Relaxed surfaces of NiTiTe2 (P-3m1)

Miller indices refer to the conventional cell with roughly a = 3.9 Å, c = 5.9 Å. A slab's termination, or an adsorbate's site, needn't be the most stable one. Unless it was free, the lattice is the bulk crystal's, which may come from another functional.

A (10-11) slab (4 Ni, 8 Te and 4 Ti atoms, net moment 0.1 μB), relaxed in r2SCAN with the first 8 atoms held:
16
Lattice="3.9131 0 0 1.9565 7.0939 0 0 0 25.3116" pbc="T T F"
Ni 3.913 5.475 10.327
Te 3.913 3.131 11.624
Ti 1.957 1.119 11.816
Te 1.957 6.2 12.007
Ni 1.957 3.856 13.304
Te 1.957 1.512 14.601
Ti 1.957 6.594 14.793
Te 3.913 4.581 14.984
Te 1.957 0.934 8.477
Te 1.957 4.739 8.506
Ti 3.913 2.821 9.062
Ni 3.913 0.025 9.714
Ni 3.913 2.305 16.442
Ti 3.913 5.098 17.507
Te 1.957 7.044 17.644
Te 1.957 3.218 18.176

A (10-11) slab (8 Ni, 16 Te and 8 Ti atoms, net moment 0.2 μB), relaxed in r2SCAN with the first 14 atoms held:
32
Lattice="7.3587 0 0 -2.0808 7.5445 0 0 0 26.6086" pbc="T T F"
Te 3.018 0.832 11.624
Te 1.978 4.605 11.624
Ti 0.558 2.184 11.816
Ti -0.482 5.956 11.816
Te 5.457 3.535 12.007
Te 4.416 7.307 12.007
Ni 3.197 2.911 13.304
Ni 2.157 6.684 13.304
Te 0.937 2.288 14.601
Te -0.103 6.06 14.601
Ti 5.836 3.639 14.793
Ti 4.796 7.411 14.793
Te 4.416 1.218 14.984
Te 3.376 4.99 14.984
Te 2.757 6.835 8.324
Te 3.866 2.997 8.412
Te -0.833 5.703 8.846
Te 0.147 2.139 8.872
Ti 2.485 0.648 9.107
Ti 1.63 4.458 9.071
Ni 4.903 7.386 9.62
Ni 4.241 4.969 10.127
Ni 5.217 1.594 10.253
Ni 2.217 0.456 16.356
Ni 1.113 4.626 16.482
Ni 0.45 2.209 16.989
Ti 4.95 1.403 17.501
Ti 3.724 5.137 17.538
Te 5.207 7.456 17.737
Te 6.186 3.892 17.762
Te 1.488 6.598 18.197
Te 2.596 2.76 18.284
